Relaxed crystal structures

CuScS2 (P3m1), relaxed in PBEsol:
{"group": "P3m1", "cell": {"a": 3.7, "c": 5.909}, "sites": [["Cu", "1a", 0, 0, 0], ["Sc", "1b", "1/3", "2/3", 0.392], ["S", "1a", 0, 0, 0.6199], ["S", "1c", "2/3", "1/3", 0.1316]]}

Cu2CdGeS4 (I-42m), relaxed in r2SCAN:
{"group": "I-42m", "cell": {"a": 5.486, "c": 10.5}, "sites": [["Cd", "2a", 0, 0, 0], ["Ge", "2b", 0, 0, 0.5], ["Cu", "4d", 0, 0.5, 0.25], ["S", "8i", 0.2728, 0.2728, 0.1338]]}

RbCu3S2 (C2/m), relaxed in r2SCAN:
{"group": "C2/m", "cell": {"a": 14.595, "b": 3.89, "c": 8.481, "beta": 111.88}, "sites": [["Rb", "4i", 0.1348, 0, 0.0422], ["Cu", "4i", 0.0654, 0, 0.4128], ["Cu", "4i", 0.3096, 0, 0.5769], ["Cu", "4i", 0.4074, 0, 0.3668], ["S", "4i", 0.1904, 0, 0.68], ["S", "4i", 0.4748, 0, 0.7489]]}

K2CuNbS4 (Fddd), relaxed in r2SCAN:
{"group": "Fddd", "origin": 2, "cell": {"a": 5.543, "b": 13.192, "c": 23.222}, "sites": [["K", "16g", 0.125, 0.125, 0.4463], ["Cu", "8a", 0.125, 0.125, 0.125], ["Nb", "8b", 0.125, 0.125, 0.625], ["S", "32h", 0.1191, 0.2749, 0.9304]]}
